Relaxed structures from a DFT study of La on Mo's site in a stack of amorphous SiO2 between Mo(110) electrodes with 1.8 more O per nm²

They can include metastable forms and reference structures, such as a clean host or a free molecule. Learned potentials proposed many of the starting structures, and made any amorphous part.

A periodic cell (LaMo79O88Si42), relaxed in r2SCAN:
210
Lattice="10.3305 0 0 -0.961 10.8722 0 0.6395 -0.0669 28.3016" pbc="T T T"
Mo 8.008 3.165 0.043
Mo 2.782 4.365 0.037
Mo 5.111 6.505 0.027
Mo 2.451 7.256 0.028
Mo 7.376 8.621 0.049
Mo -0.457 10.764 0.029
Mo 8.171 0.54 0.12
Mo 2.961 1.787 0.093
Mo 5.332 3.839 0.05
Mo 7.75 5.951 0.093
Mo -0.08 7.86 0.079
Mo 2.112 9.936 0.153
Mo 4.397 0.072 2.165
Mo 9.384 1.461 2.219
Mo 6.747 2.166 2.231
Mo 4.156 2.805 2.231
Mo 1.464 3.5 2.204
Mo 9.158 4.178 2.21
Mo 6.531 4.86 2.212
Mo 3.889 5.546 2.169
Mo 1.228 6.204 2.238
Mo 8.915 6.888 2.194
Mo 6.245 7.596 2.178
Mo 3.637 8.247 2.217
Mo 0.992 8.95 2.222
Mo 8.69 9.606 2.185
Mo 6.029 10.324 2.186
Mo 1.685 0.801 2.268
Mo 5.573 1.121 4.443
Mo 2.909 1.786 4.436
Mo 7.986 3.164 4.437
Mo 5.314 3.848 4.438
Mo 2.678 4.515 4.446
Mo 0.035 5.223 4.434
Mo 7.727 5.885 4.432
Mo 5.07 6.567 4.423
Mo 2.45 7.253 4.426
Mo -0.216 7.946 4.442
Mo 7.47 8.622 4.439
Mo 4.849 9.279 4.433
Mo 8.213 0.46 4.463
Mo 0.261 2.504 4.478
Mo 2.2 9.968 4.454
Mo -0.46 10.662 4.46
Mo 4.376 0.085 6.619
Mo 6.515 4.864 6.621
Mo 6.312 7.585 6.643
Mo 1.691 0.816 6.713
Mo 6.723 2.121 6.683
Mo 4.124 2.816 6.678
Mo 1.468 3.506 6.663
Mo 9.157 4.196 6.697
Mo 3.856 5.577 6.66
Mo 1.236 6.266 6.668
Mo 8.887 6.953 6.656
Mo 3.651 8.262 6.674
Mo 1.01 8.975 6.652
Mo 8.691 9.655 6.74
Mo 6.049 10.313 6.729
Mo 9.411 1.469 6.778
Mo 0.128 5.293 8.647
Mo 7.93 3.187 8.704
Mo 5.158 6.522 8.723
Mo 3 1.706 8.776
Mo 5.226 3.909 8.798
Mo 2.554 4.474 8.848
Mo -0.235 7.992 8.843
Mo 4.856 9.369 8.767
Mo 2.213 9.998 8.782
Mo 8.259 0.564 8.921
Mo 5.575 1.189 8.964
Mo 7.64 5.862 8.967
Mo 2.527 7.364 8.954
Mo 7.37 8.559 8.972
Mo -0.452 10.468 8.961
O 2.203 2.859 10.105
O 9.438 6.376 10.215
O 4.14 6.957 10.509
O 5.766 2.655 10.56
La -0.012 2.838 10.611
O 7.775 4.303 10.582
O 9.565 0.448 10.69
Si 1.214 8.692 10.839
Si 4.29 5.342 10.872
O 7.152 8.358 10.916
O 2.81 5.052 11.519
Si 6.545 3.729 11.552
Si 9.846 6.474 11.812
O 1.724 9.837 11.893
O 5.444 4.89 11.951
O 0.663 7.587 11.964
O 0.26 5.042 12.187
Si 9.652 0.2 12.342
Si 7.648 8.299 12.438
O 0.775 0.85 12.678
Si 1.801 4.686 12.694
O 8.516 6.902 12.651
O 8.705 9.509 12.697
O 7.171 3.193 12.942
O 1.899 3.101 13.011
O 4.051 9.81 13.019
O 8.552 0.984 13.234
Si 8.749 2.682 13.186
Si 2.467 10.051 13.299
O 6.413 8.53 13.467
Si 1.755 1.624 13.708
O 3.095 0.717 13.78
O 2.136 5.567 13.963
Si 5.145 9.3 14.114
O 2.005 9.006 14.475
O 9.3 3.227 14.694
O 5.503 10.651 14.928
O 4.399 8.246 15.096
O 1.149 1.854 15.192
O 5.5 2.36 15.358
Si 2.357 5.265 15.532
O 3.79 4.501 15.667
Si 2.876 8.27 15.653
Si 0.151 3.021 15.796
Si 6.307 1.034 15.904
O 1.105 4.347 16.045
O 2.386 6.782 16.108
Si 4.972 3.59 16.296
O 7.785 1.459 16.361
O 6.298 4.434 16.763
O 2.79 9.187 16.979
O 5.53 0.596 17.259
O 9.871 2.561 17.251
O 5.245 6.755 17.346
O 4.319 2.948 17.635
Si 8.714 1.478 17.668
Si 6.404 5.655 17.818
O 0.36 9.705 17.765
O 9.355 0.02 17.903
O 3.118 0.693 18.142
O 7.952 6.112 18.059
Si 1.912 9.967 18.07
Si 4.53 1.46 18.203
Si 9.398 9.941 18.701
Si 4.474 6.587 18.801
O 2.91 6.135 18.882
O 8.724 8.488 18.91
O 7.825 1.747 19.023
O 0.19 6.511 19.056
Si 8.926 6.9 19.125
O 5.584 5.433 19.255
O 2.302 9.435 19.527
O 4.688 7.978 19.553
O 5.223 1.537 19.662
Si 1.593 6.222 19.863
Si 6.735 1.103 20.062
O 5.801 10.347 20.108
O -0.483 10.638 20.105
O 8.382 6.575 20.61
O 1.422 4.837 20.681
Si 5.192 8.974 20.706
O 1.931 7.348 20.977
Si 2.332 8.916 21.041
O 7.023 1.649 21.55
O 6.404 8.256 21.49
O 3.84 9.192 21.609
Si -0.184 10.47 21.695
Si 7.386 6.998 21.794
O 1.194 9.65 21.915
Si 1.271 4.31 22.194
O 6.495 5.738 22.207
O 10.274 3.371 22.307
O 8.815 9.732 22.256
O 0.993 0.973 22.515
O 2.519 3.33 22.619
Si 7.381 1.551 23.106
O 8.228 7.399 23.12
Si 10.334 2.032 23.237
O 1.234 5.548 23.25
O 8.942 1.215 23.325
O 4.882 4.174 23.262
Si 5.756 5.474 23.602
Si 8.363 8.934 23.584
O 7.243 2.998 23.78
Si 3.553 3.503 23.846
O 6.452 0.488 23.896
O 4.831 6.699 24.069
O 7.019 9.354 24.386
O 9.638 9.083 24.576
O 3.982 2.224 24.744
O 0.431 2.537 24.724
O 4.325 9.116 24.713
O 6.804 5.24 24.84
Si 1.753 5.638 24.805
O 2.931 4.537 24.92
Si 5.634 10.078 24.879
O 2.429 7.127 25.026
Si 4.012 7.581 25.141
Si 7.236 3.729 25.2
O 0.459 5.082 25.681
Si 10.366 3.46 26.047
O 8.647 3.576 25.989
O 6.069 3.072 26.141
Si 9.746 9.035 26.153
Si 4.497 2.383 26.311
O 5.695 10.476 26.457
O 4.574 7.44 26.698
O 9.258 7.618 26.838
O 0.89 9.333 26.777
O 8.802 10.139 26.935
O 2.459 5.611 27.207
Mo 5.497 9.163 28.148
Mo 6.17 0.927 28.218
Mo 0.895 2.445 28.298
Mo 0.761 5.146 28.267

A periodic cell (Mo80O88Si42), relaxed in r2SCAN:
210
Lattice="10.3305 0 0 -0.961 10.8722 0 0.6395 -0.0669 28.3016" pbc="T T T"
Mo 0.265 2.462 0.01
Mo 2.803 4.303 0.047
Mo 5.14 6.45 0.028
Mo 7.405 8.56 0.042
Mo 8.185 0.478 0.127
Mo 2.976 1.727 0.1
Mo 8.026 3.108 0.051
Mo 5.345 3.783 0.056
Mo 7.763 5.882 0.106
Mo 2.477 7.204 0.058
Mo -0.083 7.783 0.072
Mo -0.433 10.696 0.051
Mo 2.126 9.868 0.152
Mo 4.412 0.003 2.172
Mo 9.399 1.392 2.219
Mo 6.757 2.107 2.233
Mo 4.168 2.739 2.241
Mo 1.478 3.433 2.222
Mo 9.17 4.114 2.234
Mo 6.541 4.799 2.219
Mo 3.901 5.474 2.188
Mo 1.242 6.141 2.247
Mo 8.937 6.818 2.202
Mo 6.261 7.527 2.183
Mo 3.659 8.177 2.227
Mo 1.01 8.881 2.233
Mo 8.71 9.533 2.181
Mo 6.044 10.259 2.19
Mo 1.703 0.735 2.27
Mo 8.217 0.384 4.44
Mo 5.582 1.055 4.449
Mo 7.989 3.093 4.448
Mo 7.732 5.816 4.444
Mo 5.081 6.49 4.44
Mo 2.459 7.166 4.448
Mo -0.194 7.855 4.45
Mo 7.49 8.537 4.427
Mo 4.854 9.205 4.434
Mo 2.929 1.719 4.454
Mo 0.274 2.437 4.483
Mo 5.332 3.775 4.469
Mo 2.694 4.443 4.45
Mo 0.047 5.146 4.477
Mo 2.212 9.889 4.458
Mo -0.444 10.588 4.461
Mo 4.394 0.03 6.631
Mo 6.301 7.525 6.629
Mo 1.029 8.876 6.648
Mo 1.704 0.739 6.71
Mo 9.405 1.407 6.736
Mo 6.761 2.074 6.712
Mo 4.111 2.754 6.71
Mo 1.476 3.433 6.693
Mo 9.157 4.13 6.714
Mo 6.523 4.77 6.662
Mo 3.864 5.484 6.687
Mo 1.241 6.143 6.721
Mo 8.915 6.858 6.677
Mo 3.656 8.167 6.685
Mo 8.705 9.567 6.704
Mo 6.063 10.211 6.666
Mo 5.617 1.006 8.783
Mo 2.992 1.636 8.791
Mo -0.01 5.096 8.827
Mo 7.719 5.918 8.796
Mo 5.162 6.465 8.764
Mo 4.863 9.274 8.775
Mo 2.214 9.906 8.772
Mo 8.267 0.453 8.863
Mo 0.196 2.547 8.946
Mo 7.863 3.098 8.915
Mo 2.509 7.27 8.949
Mo -0.227 7.891 8.857
Mo -0.387 10.406 8.907
Mo 5.253 3.919 8.956
Mo 2.615 4.352 8.966
Mo 7.383 8.58 8.961
O 1.874 2.712 10.047
O 9.36 6.292 10.324
O 9.846 0.706 10.389
O 4.125 6.939 10.545
O 6.459 3.191 10.602
Si 1.213 8.736 10.827
Si 4.269 5.329 10.929
O 7.076 8.443 10.887
O 2.689 4.991 11.353
Si 9.805 6.537 11.903
O 0.69 7.613 11.916
O 1.767 9.873 11.873
Si 9.793 0.612 12.033
Si 6.526 3.924 12.062
O 5.278 4.958 12.198
O 8.098 4.453 12.298
O 0.231 5.172 12.435
Si 7.61 8.587 12.39
O 8.351 10.032 12.516
O 8.921 1.852 12.576
O 0.911 0.819 12.655
Si 1.778 4.71 12.663
O 8.59 7.296 12.696
O 4.055 9.918 13.039
O 1.947 3.159 13.068
Si 8.366 3.16 13.337
Si 2.463 10.126 13.296
O 6.723 2.909 13.356
O 6.409 8.663 13.48
Si 1.767 1.681 13.694
O 3.109 0.775 13.839
O 2.392 5.577 13.865
Si 5.135 9.397 14.133
O 1.991 9.057 14.444
O 9.238 3.479 14.661
O 5.503 10.74 14.968
O 1.006 1.915 15.122
O 4.394 8.329 15.101
O 5.357 2.363 15.508
Si 2.395 5.333 15.459
Si 2.859 8.335 15.624
Si 0.115 3.142 15.738
O 3.769 4.55 15.816
O 1.086 4.449 15.909
Si 6.26 1.086 15.981
O 2.359 6.845 16.045
O 7.75 1.574 16.353
Si 4.921 3.618 16.44
O 6.288 4.435 16.846
O 2.771 9.255 16.95
O 9.827 2.692 17.189
O 5.569 0.623 17.375
O 5.245 6.776 17.351
Si 8.703 1.58 17.649
O 0.343 9.814 17.72
O 4.309 2.983 17.801
O 9.36 0.126 17.874
Si 6.411 5.696 17.854
O 7.962 6.158 18.065
Si 1.897 9.991 18.071
O 3.152 0.699 18.258
Si 4.554 1.48 18.323
Si 9.387 10.019 18.669
Si 4.473 6.641 18.81
O 2.912 6.182 18.903
O 8.728 8.553 18.862
O 7.835 1.819 19.024
O 0.2 6.581 19.092
Si 8.933 6.97 19.123
O 5.594 5.512 19.298
O 4.693 8.052 19.524
O 2.217 9.332 19.49
O 5.262 1.551 19.773
Si 1.601 6.256 19.898
Si 6.797 1.129 20.093
O 5.869 10.372 20.107
O 9.824 10.686 20.093
O 8.37 6.657 20.601
O 1.408 4.859 20.695
Si 5.201 9.022 20.698
O 1.974 7.343 21.045
Si 2.323 8.925 21.034
O 6.366 8.268 21.519
O 7.144 1.639 21.577
O 3.831 9.277 21.563
Si -0.195 10.498 21.68
Si 7.377 7.028 21.803
O 1.181 9.671 21.887
Si 1.276 4.322 22.211
O 6.523 5.743 22.215
O 10.281 3.381 22.34
O 8.81 9.759 22.256
O 1.001 0.992 22.509
O 2.531 3.344 22.622
Si 7.426 1.542 23.148
O 8.239 7.422 23.118
Si 10.365 2.042 23.271
O 4.901 4.17 23.26
O 1.242 5.552 23.274
O 8.981 1.219 23.424
Si 5.777 5.469 23.605
Si 8.387 8.952 23.59
O 7.25 2.997 23.791
Si 3.571 3.504 23.85
O 6.477 0.48 23.914
O 4.844 6.69 24.069
O 7.047 9.355 24.406
O 9.672 9.095 24.57
O 3.996 2.223 24.748
O 0.494 2.544 24.748
O 4.35 9.102 24.727
O 6.819 5.236 24.849
Si 1.771 5.631 24.827
O 2.955 4.537 24.926
Si 5.657 10.066 24.897
O 2.45 7.119 25.054
Si 7.25 3.726 25.213
Si 4.036 7.565 25.155
O 0.481 5.072 25.706
O 8.667 3.561 25.99
O 6.082 3.065 26.149
Si 10.385 3.451 26.069
Si 9.785 9.013 26.148
Si 4.513 2.364 26.32
O 5.721 10.447 26.478
O 4.607 7.408 26.706
O 9.299 7.589 26.812
O 0.929 9.296 26.785
O 8.831 10.098 26.943
O 2.482 5.565 27.229
Mo 6.174 0.869 28.235
Mo 5.514 9.099 28.151
Mo 0.785 5.088 28.283
